Relaxed structures from a DFT study of interstitial O inside the layer in free-standing monolayer BiOCl

They can include metastable forms and reference structures, such as a clean host or a free molecule. Learned potentials proposed many of the starting structures, and made any amorphous part.

A slab (Bi50Cl50O51, charge +2, net moment 2 μB), relaxed in HSE06:
151
Lattice="19.2772 0 0 0 19.2772 0 0 0 21" pbc="T T F"
Cl 15.586 3.908 7.507
Cl 19.109 15.378 7.503
Cl 0.021 3.857 7.828
Cl 15.425 7.737 7.845
Cl 19.273 7.741 7.834
Cl 15.421 11.544 7.834
Cl 19.267 11.547 7.846
Cl 15.397 15.426 7.825
Cl 3.889 0.017 7.917
Cl 7.709 0.002 7.897
Cl 15.434 0.104 7.947
Cl 3.854 3.84 7.899
Cl 7.684 3.848 7.874
Cl 11.51 3.87 7.866
Cl 3.862 7.713 7.86
Cl 7.689 7.71 7.855
Cl 11.558 7.7 7.854
Cl 3.856 11.584 7.853
Cl 7.727 11.575 7.855
Cl 11.554 11.571 7.86
Cl 3.906 15.413 7.864
Cl 7.733 15.434 7.874
Cl 11.563 15.444 7.901
Cl 19.262 19.18 7.944
Cl 11.526 19.265 7.921
Bi 17.08 2.34 8.866
Bi 17.612 16.943 8.861
Bi 9.586 1.969 9.239
Bi 1.963 5.803 9.243
Bi 5.787 5.811 9.232
Bi 9.599 5.805 9.236
Bi 17.39 5.945 9.209
Bi 1.938 9.635 9.239
Bi 5.79 9.641 9.242
Bi 9.626 9.642 9.243
Bi 13.476 9.647 9.24
Bi 17.346 9.641 9.232
Bi 17.301 13.338 9.209
Bi 5.817 13.478 9.235
Bi 9.628 13.472 9.232
Bi 13.451 13.479 9.244
Bi 5.83 17.315 9.237
Bi 5.751 1.94 9.25
Bi 13.396 1.922 9.301
Bi 13.405 5.844 9.253
Bi 2.011 13.439 9.251
Bi 9.665 17.345 9.252
Bi 2.019 17.36 9.296
Bi 1.917 1.92 9.351
Bi 13.498 17.362 9.357
O 15.372 2.281 10.228
O 0.044 17.003 10.222
O 17.412 3.923 10.401
O 15.411 5.78 10.446
O 0.003 13.504 10.444
O 17.279 15.365 10.398
O 5.805 0.001 10.519
O 9.611 0.005 10.522
O 7.701 1.947 10.524
O 1.934 3.903 10.512
O 5.762 3.869 10.523
O 9.612 3.89 10.512
O 13.388 3.912 10.523
O 3.866 5.8 10.516
O 7.685 5.795 10.509
O 11.524 5.825 10.503
O 0.011 5.854 10.471
O 1.952 7.729 10.504
O 5.777 7.726 10.501
O 9.611 7.722 10.512
O 13.471 7.707 10.496
O 17.344 7.74 10.502
O 0.015 9.645 10.495
O 7.708 9.642 10.506
O 11.552 9.63 10.506
O 15.4 9.638 10.495
O 3.863 9.654 10.505
O 17.348 11.544 10.501
O 1.943 11.577 10.496
O 5.805 11.561 10.511
O 9.638 11.558 10.502
O 13.463 11.555 10.505
O 15.405 13.431 10.471
O 3.891 13.458 10.501
O 7.73 13.489 10.509
O 11.549 13.483 10.517
O 2.026 15.371 10.52
O 5.803 15.393 10.51
O 9.654 15.414 10.524
O 13.481 15.379 10.514
O 7.715 17.336 10.524
O 16.918 0.426 10.632
O 3.836 1.92 10.57
O 11.489 1.949 10.564
O 3.926 17.335 10.559
O 11.581 17.362 10.574
O 17.761 18.845 10.637
O 1.965 19.208 10.643
O 13.45 0.077 10.65
O 0.191 1.905 10.751
O 15.217 17.378 10.761
Bi 15.379 3.906 11.677
Bi 19.232 3.937 11.725
Bi 15.459 15.346 11.727
Bi 0.035 15.378 11.674
Bi 7.707 0.003 11.787
Bi 11.404 0.065 11.815
Bi 3.89 3.915 11.762
Bi 7.694 3.869 11.777
Bi 11.518 3.915 11.787
Bi 0.029 7.744 11.786
Bi 3.863 7.735 11.78
Bi 7.701 7.722 11.773
Bi 11.525 7.735 11.786
Bi 15.399 7.714 11.765
Bi 3.89 11.548 11.785
Bi 11.552 11.548 11.78
Bi 15.386 11.538 11.786
Bi 0.017 11.569 11.764
Bi 7.715 11.561 11.773
Bi 3.897 15.369 11.784
Bi 7.721 15.415 11.777
Bi 11.523 15.367 11.765
Bi 4.01 19.22 11.811
Bi 0.408 0.297 12.204
Bi 15.004 18.986 12.213
Cl 17.464 1.922 13.147
Cl 1.925 5.836 13.15
Cl 13.484 5.812 13.133
Cl 17.345 5.831 13.107
Cl 13.499 9.625 13.145
Cl 17.346 9.642 13.124
Cl 1.917 9.659 13.144
Cl 1.93 13.472 13.13
Cl 17.348 13.453 13.105
Cl 17.23 17.358 13.149
Cl 5.798 1.929 13.175
Cl 9.595 1.925 13.193
Cl 13.466 1.964 13.207
Cl 5.755 5.784 13.158
Cl 9.613 5.815 13.162
Cl 9.636 9.634 13.159
Cl 5.779 9.65 13.159
Cl 13.492 13.448 13.151
Cl 5.8 13.469 13.16
Cl 9.66 13.499 13.159
Cl 1.947 17.319 13.198
Cl 5.817 17.356 13.191
Cl 9.614 17.352 13.176
Cl 1.977 1.846 13.485
Cl 13.436 17.438 13.497

A slab (Bi50Cl50O51, charge +1, net moment 1 μB), relaxed in HSE06:
151
Lattice="19.2772 0 0 0 19.2772 0 0 0 21" pbc="T T F"
Cl 15.389 15.532 7.661
Cl 3.892 19.163 7.665
Cl 3.885 3.901 7.846
Cl 7.709 3.858 7.844
Cl 3.849 7.725 7.849
Cl 7.708 7.724 7.839
Cl 11.562 7.689 7.839
Cl 15.422 7.684 7.849
Cl 15.384 11.51 7.841
Cl 7.709 11.56 7.848
Cl 11.562 11.554 7.843
Cl 3.865 15.393 7.844
Cl 7.726 15.424 7.843
Cl 11.543 15.432 7.849
Cl 11.544 19.261 7.844
Cl 0.102 0.007 7.912
Cl 15.417 0.009 7.854
Cl 15.426 3.847 7.873
Cl 11.561 3.852 7.851
Cl 19.259 3.879 7.886
Cl 19.273 7.703 7.864
Cl 0.007 11.528 7.876
Cl 3.843 11.564 7.865
Cl 19.157 15.381 7.885
Cl 7.727 19.259 7.85
Bi 17.032 17.126 9.046
Bi 2.238 17.554 9.049
Bi 9.645 1.935 9.248
Bi 17.343 5.748 9.233
Bi 1.955 5.811 9.228
Bi 5.798 5.807 9.228
Bi 9.638 5.787 9.238
Bi 13.473 5.778 9.229
Bi 5.798 9.633 9.226
Bi 9.633 9.626 9.237
Bi 13.472 9.604 9.227
Bi 17.315 9.596 9.223
Bi 1.927 9.66 9.227
Bi 5.789 13.472 9.244
Bi 9.626 13.478 9.247
Bi 5.897 17.326 9.233
Bi 9.635 17.344 9.246
Bi 13.372 17.368 9.237
Bi 13.485 1.942 9.251
Bi 17.354 1.9 9.309
Bi 1.935 1.979 9.27
Bi 5.829 1.99 9.255
Bi 13.44 13.421 9.254
Bi 17.336 13.427 9.253
Bi 1.924 13.511 9.284
O 2.244 0.076 10.317
O 17.044 15.331 10.321
O 5.784 0.008 10.474
O 9.632 0.008 10.506
O 13.439 0.004 10.492
O 7.707 1.941 10.506
O 11.551 1.944 10.51
O 15.385 1.937 10.511
O 3.927 2.024 10.522
O 17.357 3.838 10.537
O 1.942 3.904 10.536
O 5.824 3.895 10.497
O 9.629 3.862 10.502
O 13.479 3.862 10.509
O 0.001 5.792 10.5
O 3.877 5.801 10.493
O 7.719 5.805 10.503
O 11.555 5.778 10.495
O 15.413 5.762 10.503
O 1.935 7.712 10.499
O 5.786 7.727 10.497
O 9.635 7.707 10.498
O 13.485 7.686 10.498
O 17.336 7.7 10.5
O 7.714 9.637 10.493
O 11.552 9.61 10.502
O 15.395 9.612 10.492
O 19.271 9.618 10.494
O 3.857 9.65 10.499
O 13.449 11.519 10.495
O 17.33 11.509 10.527
O 1.914 11.574 10.523
O 5.787 11.551 10.505
O 9.642 11.55 10.501
O 15.344 13.393 10.517
O 3.879 13.479 10.5
O 7.719 13.467 10.506
O 11.564 13.471 10.504
O 5.829 15.403 10.49
O 9.637 15.402 10.505
O 13.487 15.404 10.474
O 3.915 17.301 10.467
O 7.726 17.347 10.515
O 11.542 17.34 10.515
O 15.362 17.384 10.47
O 0.05 1.944 10.586
O 19.225 13.465 10.563
O 1.92 15.307 10.635
O 18.821 16.901 10.596
O 0.444 17.826 10.599
O 17.347 0.118 10.669
Bi 3.9 0.06 11.726
Bi 3.88 11.539 11.742
Bi 15.372 15.348 11.723
Bi 3.903 15.445 11.749
Bi 7.715 0.013 11.772
Bi 11.545 0.02 11.789
Bi 3.896 3.894 11.774
Bi 7.726 3.887 11.776
Bi 11.554 3.861 11.772
Bi 15.388 3.872 11.751
Bi 0.045 3.96 11.78
Bi 3.858 7.722 11.754
Bi 7.713 7.714 11.762
Bi 11.558 7.698 11.763
Bi 15.413 7.689 11.755
Bi 19.273 7.705 11.76
Bi 19.23 11.45 11.768
Bi 11.544 11.524 11.775
Bi 15.378 11.517 11.767
Bi 7.715 11.552 11.77
Bi 7.724 15.392 11.787
Bi 11.557 15.398 11.773
Bi 15.364 19.239 11.763
Bi 0.23 15.125 12.015
Bi 19.018 0.289 12.066
Cl 5.824 17.33 13.136
Cl 9.633 17.343 13.145
Cl 13.439 17.352 13.138
Cl 9.625 1.923 13.157
Cl 13.443 1.938 13.161
Cl 1.979 1.961 13.176
Cl 5.814 1.952 13.155
Cl 1.916 5.815 13.171
Cl 5.806 5.811 13.159
Cl 9.63 5.787 13.161
Cl 13.493 5.767 13.154
Cl 17.354 5.797 13.159
Cl 1.916 9.627 13.154
Cl 9.637 9.631 13.16
Cl 13.468 9.608 13.157
Cl 17.359 9.607 13.167
Cl 5.773 9.652 13.151
Cl 5.818 13.477 13.155
Cl 9.643 13.488 13.155
Cl 13.46 13.463 13.154
Cl 17.309 13.462 13.168
Cl 1.926 17.221 13.165
Cl 17.316 17.498 13.204
Cl 17.371 1.97 13.339
Cl 1.872 13.473 13.317

A slab (Bi50Cl50O51, charge +1, net moment 1 μB), relaxed in HSE06:
151
Lattice="19.2772 0 0 0 19.2772 0 0 0 21" pbc="T T F"
Cl 15.266 15.266 7.551
Cl 19.252 15.471 7.838
Cl 15.468 19.256 7.842
Cl 7.685 0.011 7.942
Cl 11.534 0.038 7.905
Cl 11.609 3.817 7.943
Cl 7.703 3.852 7.949
Cl 0.012 7.685 7.942
Cl 3.852 7.703 7.948
Cl 7.701 7.701 7.937
Cl 11.577 7.66 7.931
Cl 15.44 7.662 7.922
Cl 0.039 11.534 7.905
Cl 11.526 11.526 7.899
Cl 15.406 11.471 7.869
Cl 3.816 11.61 7.943
Cl 7.66 11.576 7.931
Cl 7.662 15.44 7.923
Cl 11.472 15.405 7.87
Cl 15.564 3.732 7.961
Cl 3.845 3.844 7.984
Cl 19.251 3.768 7.987
Cl 3.733 15.563 7.962
Cl 3.769 19.249 7.988
Cl 19.256 19.256 8.044
Bi 16.957 16.952 8.654
Bi 9.651 1.929 9.315
Bi 13.511 1.917 9.334
Bi 17.445 2.016 9.338
Bi 5.805 5.805 9.329
Bi 9.645 5.785 9.323
Bi 13.501 5.774 9.338
Bi 17.357 5.809 9.34
Bi 5.785 9.645 9.323
Bi 9.635 9.635 9.315
Bi 13.485 9.607 9.294
Bi 17.33 9.592 9.297
Bi 1.929 9.65 9.315
Bi 13.432 13.432 9.272
Bi 17.356 13.354 9.255
Bi 1.917 13.509 9.335
Bi 5.774 13.501 9.338
Bi 9.608 13.484 9.294
Bi 9.593 17.329 9.297
Bi 2.016 17.445 9.341
Bi 5.809 17.358 9.34
Bi 13.357 17.357 9.256
Bi 5.809 1.969 9.363
Bi 1.969 5.809 9.363
Bi 1.957 1.958 9.451
O 17.304 15.395 10.301
O 15.395 17.307 10.306
O 13.466 11.543 10.537
O 17.349 11.531 10.544
O 15.408 13.442 10.455
O 11.544 13.465 10.537
O 13.445 15.406 10.455
O 11.532 17.348 10.544
O 5.8 0.008 10.61
O 9.63 0.004 10.572
O 15.502 1.832 10.604
O 7.718 1.941 10.6
O 11.582 1.915 10.572
O 13.54 3.807 10.587
O 5.805 3.878 10.609
O 9.659 3.855 10.594
O 17.386 3.861 10.611
O 0.009 5.8 10.61
O 3.878 5.805 10.609
O 7.724 5.79 10.588
O 11.591 5.756 10.581
O 15.439 5.764 10.594
O 1.941 7.718 10.6
O 5.79 7.725 10.588
O 9.646 7.7 10.579
O 13.495 7.686 10.569
O 17.349 7.71 10.587
O 0.004 9.629 10.573
O 7.7 9.646 10.578
O 11.557 9.62 10.567
O 15.408 9.621 10.551
O 3.854 9.659 10.594
O 1.915 11.583 10.573
O 5.755 11.591 10.581
O 9.621 11.557 10.567
O 3.806 13.54 10.588
O 7.686 13.494 10.569
O 19.236 13.475 10.558
O 5.764 15.438 10.594
O 9.621 15.408 10.551
O 1.831 15.501 10.605
O 7.71 17.348 10.587
O 3.862 17.385 10.611
O 17.897 17.895 10.555
O 13.474 19.237 10.557
O 3.894 1.955 10.664
O 1.955 3.893 10.663
O 1.973 0.062 10.761
O 0.063 1.973 10.761
O 19.223 17.603 10.875
O 17.603 19.222 10.875
Bi 15.462 15.461 11.662
Bi 11.569 3.852 11.831
Bi 7.717 7.717 11.841
Bi 11.567 7.709 11.838
Bi 15.415 7.709 11.845
Bi 11.547 11.546 11.826
Bi 19.259 11.525 11.829
Bi 3.852 11.568 11.831
Bi 7.709 11.567 11.837
Bi 15.382 11.574 11.787
Bi 7.71 15.415 11.845
Bi 11.575 15.381 11.786
Bi 11.527 19.259 11.829
Bi 3.97 0.02 11.911
Bi 7.744 0.013 11.857
Bi 15.444 3.838 11.851
Bi 3.912 3.913 11.886
Bi 7.741 3.87 11.861
Bi 0.019 3.97 11.91
Bi 0.013 7.743 11.858
Bi 3.87 7.741 11.861
Bi 19.233 15.323 11.864
Bi 3.84 15.445 11.852
Bi 15.326 19.228 11.861
Bi 0.278 0.278 12.249
Cl 13.492 13.491 13.14
Cl 17.315 13.511 13.139
Cl 13.511 17.314 13.139
Cl 13.597 1.783 13.224
Cl 9.669 1.912 13.235
Cl 13.525 5.746 13.221
Cl 9.677 5.77 13.229
Cl 17.332 5.796 13.249
Cl 9.642 9.642 13.22
Cl 13.489 9.639 13.203
Cl 1.912 9.669 13.236
Cl 5.769 9.677 13.229
Cl 17.342 9.652 13.212
Cl 5.746 13.526 13.221
Cl 9.64 13.489 13.203
Cl 1.781 13.599 13.226
Cl 5.797 17.33 13.249
Cl 9.652 17.341 13.211
Cl 5.84 1.942 13.275
Cl 17.356 1.914 13.301
Cl 1.943 5.839 13.275
Cl 5.813 5.813 13.252
Cl 17.159 17.159 13.305
Cl 1.915 17.354 13.302
Cl 2.027 2.025 13.449

A slab (Bi50Cl50O51), relaxed in HSE06:
151
Lattice="19.2772 0 0 0 19.2772 0 0 0 21" pbc="T T F"
Cl 19.273 4.082 7.697
Cl 0.004 19.082 7.698
Cl 11.556 3.84 7.849
Cl 3.877 3.9 7.815
Cl 15.397 3.898 7.813
Cl 15.416 7.726 7.849
Cl 0.001 11.57 7.843
Cl 3.868 11.571 7.838
Cl 7.715 11.573 7.848
Cl 11.56 11.574 7.848
Cl 15.41 11.571 7.838
Cl 3.853 15.421 7.849
Cl 15.425 15.422 7.849
Cl 3.875 19.246 7.811
Cl 15.402 19.241 7.807
Cl 7.713 0.009 7.851
Cl 11.56 0.008 7.851
Cl 7.719 3.839 7.85
Cl -0.001 7.742 7.862
Cl 3.862 7.723 7.85
Cl 7.719 7.714 7.853
Cl 11.556 7.715 7.853
Cl 0.003 15.405 7.858
Cl 7.712 15.428 7.853
Cl 11.562 15.428 7.853
Bi 2.104 1.909 9.111
Bi 17.173 1.91 9.108
Bi 1.907 5.749 9.238
Bi 17.375 5.748 9.238
Bi 1.939 9.631 9.227
Bi 5.788 9.637 9.24
Bi 9.639 9.637 9.248
Bi 13.49 9.636 9.241
Bi 17.335 9.63 9.228
Bi 1.94 13.492 9.227
Bi 5.789 13.492 9.24
Bi 9.639 13.493 9.249
Bi 13.487 13.492 9.241
Bi 17.336 13.491 9.228
Bi 1.907 17.364 9.235
Bi 17.367 17.366 9.235
Bi 5.86 1.928 9.26
Bi 9.639 1.933 9.261
Bi 13.417 1.93 9.26
Bi 5.777 5.782 9.263
Bi 9.64 5.79 9.262
Bi 13.501 5.781 9.264
Bi 5.785 17.347 9.262
Bi 9.639 17.347 9.262
Bi 13.493 17.348 9.263
O 19.275 1.943 9.795
O 1.895 0.034 10.498
O 5.794 0.005 10.507
O 13.482 0.005 10.508
O 17.38 0.035 10.495
O 3.874 1.927 10.489
O 7.72 1.926 10.517
O 11.557 1.926 10.518
O 15.403 1.928 10.488
O 1.897 3.829 10.504
O 17.379 3.829 10.506
O 5.799 3.851 10.505
O 9.639 3.858 10.516
O 13.477 3.851 10.504
O -0.001 5.805 10.519
O 3.853 5.782 10.503
O 7.715 5.789 10.517
O 11.563 5.789 10.517
O 15.422 5.782 10.506
O 1.924 7.728 10.504
O 5.787 7.714 10.505
O 9.639 7.715 10.511
O 13.49 7.714 10.505
O 17.352 7.729 10.504
O 0 9.649 10.491
O 3.863 9.642 10.493
O 7.712 9.641 10.506
O 11.565 9.641 10.507
O 15.414 9.643 10.494
O 1.932 11.567 10.494
O 5.787 11.568 10.498
O 9.639 11.57 10.506
O 13.489 11.569 10.499
O 17.345 11.567 10.495
O 0 13.484 10.491
O 3.861 13.492 10.493
O 7.71 13.498 10.506
O 11.567 13.498 10.506
O 15.416 13.492 10.495
O 1.923 15.407 10.5
O 5.782 15.423 10.506
O 9.638 15.421 10.515
O 13.495 15.423 10.506
O 17.354 15.407 10.501
O 0 17.33 10.516
O 7.712 17.346 10.516
O 11.565 17.345 10.517
O 3.848 17.356 10.504
O 15.429 17.356 10.504
O 9.638 19.273 10.518
O 0 1.932 11.191
Bi 3.852 7.704 11.746
Bi 15.426 7.702 11.747
Bi 0.001 7.782 11.748
Bi 0 11.564 11.749
Bi 3.856 11.563 11.748
Bi 15.421 11.563 11.749
Bi -0.002 15.348 11.748
Bi 3.854 15.421 11.746
Bi 15.422 15.421 11.748
Bi 3.842 0.012 11.768
Bi 15.438 0.016 11.768
Bi 3.83 3.826 11.77
Bi 15.453 3.829 11.771
Bi 7.708 3.874 11.782
Bi 11.571 3.873 11.782
Bi 7.708 7.719 11.77
Bi 11.57 7.719 11.771
Bi 7.709 11.564 11.763
Bi 11.569 11.564 11.764
Bi 7.711 15.412 11.77
Bi 11.567 15.412 11.771
Bi 7.714 19.264 11.782
Bi 11.566 19.264 11.783
Bi 0.003 4.024 11.899
Bi 0.002 19.106 11.887
Cl 5.793 1.931 13.148
Cl 13.481 1.928 13.148
Cl 9.637 1.923 13.167
Cl 1.963 5.815 13.192
Cl 5.792 5.784 13.158
Cl 9.636 5.788 13.172
Cl 13.483 5.786 13.16
Cl 17.31 5.813 13.196
Cl 5.788 9.647 13.157
Cl 9.637 9.647 13.164
Cl 13.487 9.648 13.159
Cl 1.92 9.65 13.159
Cl 17.36 9.652 13.16
Cl 1.918 13.489 13.158
Cl 5.782 13.496 13.157
Cl 9.637 13.5 13.165
Cl 13.494 13.496 13.159
Cl 17.36 13.49 13.16
Cl 1.959 17.333 13.192
Cl 9.637 17.347 13.174
Cl 17.322 17.332 13.193
Cl 5.776 17.359 13.16
Cl 13.498 17.357 13.161
Cl 2.114 1.953 13.302
Cl 17.158 1.951 13.303

A slab (Bi50Cl50O51), relaxed in HSE06:
151
Lattice="19.2772 0 0 0 19.2772 0 0 0 21" pbc="T T F"
Cl 15.432 3.921 7.743
Cl 19.259 15.364 7.744
Cl 15.337 0.135 7.826
Cl 7.685 3.856 7.845
Cl 11.504 3.91 7.837
Cl 3.851 7.714 7.846
Cl 7.689 7.718 7.836
Cl 11.549 7.729 7.839
Cl 19.261 7.722 7.847
Cl 3.868 11.555 7.84
Cl 7.726 11.565 7.837
Cl 11.564 11.569 7.846
Cl 15.432 11.562 7.846
Cl 3.912 15.376 7.838
Cl 7.73 15.428 7.845
Cl 0.075 19.15 7.826
Cl 3.891 0.009 7.866
Cl 7.707 0.002 7.858
Cl 11.526 -0.001 7.865
Cl 3.847 3.849 7.862
Cl 0.038 3.885 7.852
Cl 15.431 7.735 7.85
Cl 19.262 11.55 7.851
Cl 11.568 15.434 7.861
Cl 15.376 15.403 7.855
Bi 17.136 2.136 9.134
Bi 17.56 17.146 9.134
Bi 5.75 1.928 9.24
Bi 9.604 1.954 9.241
Bi 13.434 1.954 9.245
Bi 5.767 5.792 9.243
Bi 9.606 5.806 9.239
Bi 5.786 9.634 9.245
Bi 9.628 9.648 9.245
Bi 17.341 13.424 9.25
Bi 5.808 13.476 9.24
Bi 9.647 13.491 9.242
Bi 1.983 17.327 9.249
Bi 5.81 17.328 9.243
Bi 9.663 17.355 9.24
Bi 1.88 1.914 9.286
Bi 1.919 5.773 9.251
Bi 13.432 5.828 9.254
Bi 17.35 5.857 9.25
Bi 1.933 9.625 9.257
Bi 17.345 9.641 9.253
Bi 13.481 9.657 9.257
Bi 1.982 13.453 9.255
Bi 13.494 13.511 9.251
Bi 13.536 17.37 9.285
O 15.299 2.204 10.378
O 0.118 17.076 10.38
O 5.787 -0.001 10.507
O 9.627 0.007 10.505
O 13.482 0.056 10.544
O 3.837 1.914 10.52
O 7.701 1.935 10.506
O 11.516 1.952 10.531
O 1.925 3.866 10.506
O 5.764 3.856 10.505
O 9.608 3.882 10.496
O 13.391 3.948 10.524
O 17.36 3.892 10.501
O 3.853 5.788 10.512
O 7.685 5.792 10.507
O 11.513 5.835 10.502
O 15.401 5.795 10.491
O 19.274 5.814 10.501
O 1.934 7.719 10.514
O 5.774 7.716 10.503
O 9.608 7.73 10.509
O 13.475 7.723 10.514
O 17.339 7.723 10.516
O 0.003 9.639 10.511
O 3.86 9.64 10.506
O 7.707 9.641 10.506
O 11.554 9.642 10.505
O 15.412 9.644 10.512
O 1.94 11.561 10.513
O 5.806 11.552 10.509
O 9.64 11.566 10.501
O 13.48 11.564 10.514
O 17.353 11.56 10.516
O 3.902 13.448 10.503
O 0.015 13.488 10.49
O 7.73 13.492 10.507
O 11.561 13.495 10.51
O 15.418 13.468 10.501
O 2.025 15.334 10.526
O 5.806 15.402 10.499
O 9.65 15.427 10.504
O 13.491 15.418 10.505
O 17.333 15.39 10.502
O 3.898 17.331 10.535
O 7.714 17.347 10.507
O 11.577 17.369 10.519
O 1.932 19.228 10.548
O 16.848 0.482 10.57
O 0.051 1.911 10.605
O 15.363 17.374 10.608
O 17.852 18.801 10.57
Bi 15.341 3.909 11.744
Bi 0.075 15.371 11.744
Bi 7.707 0.003 11.766
Bi 11.495 0.036 11.769
Bi 3.847 3.863 11.756
Bi 7.684 3.863 11.757
Bi 11.518 3.896 11.773
Bi 19.231 3.865 11.771
Bi 0.009 7.711 11.783
Bi 3.852 7.707 11.77
Bi 7.697 7.719 11.768
Bi 11.531 7.734 11.774
Bi 15.401 7.73 11.773
Bi 3.883 11.548 11.775
Bi 0.012 11.552 11.774
Bi 7.718 11.564 11.768
Bi 11.562 11.576 11.769
Bi 15.405 11.574 11.783
Bi 3.896 15.385 11.775
Bi 7.731 15.42 11.758
Bi 11.568 15.421 11.755
Bi 15.462 15.42 11.77
Bi 3.921 19.247 11.771
Bi 0.19 0.159 11.958
Bi 15.229 19.128 11.956
Cl 5.784 1.92 13.166
Cl 9.605 1.922 13.178
Cl 13.435 2.004 13.182
Cl 17.483 1.956 13.233
Cl 1.936 5.813 13.168
Cl 5.766 5.781 13.168
Cl 9.6 5.813 13.175
Cl 13.454 5.829 13.176
Cl 17.357 5.826 13.16
Cl 1.922 9.642 13.172
Cl 5.787 9.64 13.175
Cl 9.628 9.643 13.175
Cl 13.492 9.642 13.171
Cl 17.347 9.641 13.161
Cl 1.962 13.453 13.178
Cl 5.816 13.469 13.176
Cl 9.65 13.502 13.167
Cl 13.479 13.469 13.167
Cl 17.334 13.453 13.161
Cl 1.973 17.282 13.183
Cl 17.199 17.331 13.232
Cl 5.81 17.363 13.179
Cl 9.632 17.363 13.165
Cl 1.975 1.943 13.257
Cl 13.438 17.341 13.253

A slab (Bi50Cl50O51, charge -1, net moment 1 μB), relaxed in HSE06:
151
Lattice="19.2772 0 0 0 19.2772 0 0 0 21" pbc="T T F"
Cl 15.353 15.433 7.732
Cl 3.914 19.257 7.736
Cl 15.393 0.034 7.837
Cl 0.106 0.059 7.82
Cl 15.428 3.846 7.848
Cl 3.897 3.907 7.824
Cl 7.721 3.865 7.827
Cl 11.562 3.851 7.833
Cl 3.85 7.728 7.831
Cl 7.71 7.723 7.824
Cl 11.559 7.69 7.824
Cl 15.42 7.687 7.83
Cl 19.274 7.708 7.841
Cl 0.007 11.534 7.85
Cl 11.548 11.548 7.826
Cl 15.372 11.507 7.823
Cl 3.839 11.571 7.848
Cl 7.707 11.563 7.833
Cl 3.878 15.384 7.836
Cl 7.715 15.429 7.835
Cl 11.544 15.427 7.837
Cl 19.157 15.358 7.817
Cl 7.725 19.263 7.837
Cl 11.555 19.261 7.835
Cl 19.267 3.883 7.851
Bi 17.144 17.149 9.139
Bi 2.128 17.537 9.144
Bi 17.348 5.749 9.239
Bi 1.947 5.808 9.241
Bi 5.799 5.806 9.241
Bi 9.641 5.784 9.247
Bi 13.485 5.766 9.244
Bi 5.785 9.646 9.244
Bi 9.628 9.628 9.246
Bi 13.47 9.606 9.24
Bi 17.323 9.604 9.241
Bi 1.922 9.663 9.24
Bi 17.314 13.436 9.249
Bi 9.651 1.932 9.259
Bi 13.504 1.919 9.255
Bi 17.366 1.875 9.286
Bi 1.955 1.975 9.251
Bi 5.822 1.976 9.256
Bi 13.447 13.436 9.256
Bi 1.905 13.533 9.287
Bi 5.766 13.496 9.255
Bi 9.618 13.481 9.258
Bi 5.85 17.341 9.252
Bi 9.635 17.345 9.256
Bi 13.42 17.351 9.251
O 2.195 0.108 10.382
O 17.072 15.303 10.377
O 5.787 0.014 10.492
O 9.637 0.002 10.512
O 0.046 1.926 10.547
O 7.716 1.939 10.514
O 11.559 1.932 10.514
O 15.413 1.92 10.507
O 3.935 2.019 10.523
O 17.364 3.835 10.517
O 1.944 3.893 10.529
O 5.824 3.897 10.503
O 9.637 3.859 10.505
O 13.49 3.851 10.51
O 0.001 5.786 10.502
O 3.872 5.803 10.497
O 7.722 5.803 10.508
O 11.561 5.774 10.501
O 15.421 5.763 10.502
O 1.928 7.714 10.503
O 5.784 7.728 10.505
O 9.635 7.707 10.504
O 13.486 7.686 10.505
O 17.342 7.7 10.502
O 7.708 9.639 10.501
O 11.547 9.61 10.507
O 15.398 9.61 10.496
O 19.269 9.627 10.502
O 3.849 9.65 10.503
O 13.446 11.515 10.503
O 17.326 11.52 10.529
O 1.907 11.578 10.518
O 5.779 11.563 10.51
O 9.633 11.554 10.505
O 15.335 13.392 10.521
O 3.856 13.493 10.507
O 7.711 13.481 10.513
O 11.554 13.474 10.513
O 19.224 13.486 10.547
O 5.807 15.417 10.503
O 9.632 15.411 10.511
O 13.482 15.398 10.491
O 3.889 17.331 10.504
O 11.553 17.338 10.516
O 7.717 17.352 10.517
O 15.38 17.359 10.503
O 13.462 19.273 10.502
O 17.364 0.039 10.604
O 1.905 15.374 10.604
O 18.791 16.844 10.574
O 0.478 17.843 10.579
Bi 3.902 0.068 11.744
Bi 15.368 15.346 11.74
Bi 7.725 0.012 11.771
Bi 11.566 0.008 11.78
Bi 15.417 3.845 11.75
Bi 0.03 3.918 11.765
Bi 3.89 3.895 11.77
Bi 7.728 3.881 11.77
Bi 11.57 3.851 11.767
Bi 3.856 7.73 11.754
Bi 7.711 7.717 11.764
Bi 11.558 7.695 11.763
Bi 15.414 7.683 11.753
Bi 19.274 7.706 11.759
Bi 11.541 11.531 11.77
Bi 15.379 11.518 11.769
Bi 19.238 11.493 11.766
Bi 3.853 11.567 11.751
Bi 7.7 11.562 11.766
Bi 7.704 15.405 11.78
Bi 11.546 15.401 11.771
Bi 3.859 15.458 11.772
Bi 15.411 19.232 11.769
Bi 19.123 0.187 11.956
Bi 0.146 15.222 11.955
Cl 9.633 1.923 13.185
Cl 13.462 1.934 13.18
Cl 1.988 1.974 13.199
Cl 5.819 1.959 13.19
Cl 1.916 5.807 13.188
Cl 5.804 5.813 13.186
Cl 9.638 5.786 13.186
Cl 13.495 5.768 13.179
Cl 17.356 5.783 13.177
Cl 1.913 9.631 13.177
Cl 5.775 9.646 13.179
Cl 9.633 9.628 13.186
Cl 13.467 9.602 13.186
Cl 17.355 9.607 13.188
Cl 17.287 13.443 13.198
Cl 5.807 13.478 13.181
Cl 9.637 13.489 13.184
Cl 13.453 13.454 13.188
Cl 1.954 17.213 13.25
Cl 5.82 17.333 13.177
Cl 9.635 17.345 13.177
Cl 13.448 17.354 13.177
Cl 17.32 17.478 13.248
Cl 17.332 1.971 13.267
Cl 1.934 13.443 13.268
